Relaxed crystal structures

Mg2C3 (Pnnm), relaxed in HSE06:
{"group": "Pnnm", "cell": {"a": 5.269, "b": 6.395, "c": 3.72}, "sites": [["Mg", "4g", 0.3935, 0.2092, 0], ["C", "2a", 0, 0, 0], ["C", "4g", 0.2063, 0.8833, 0]]}
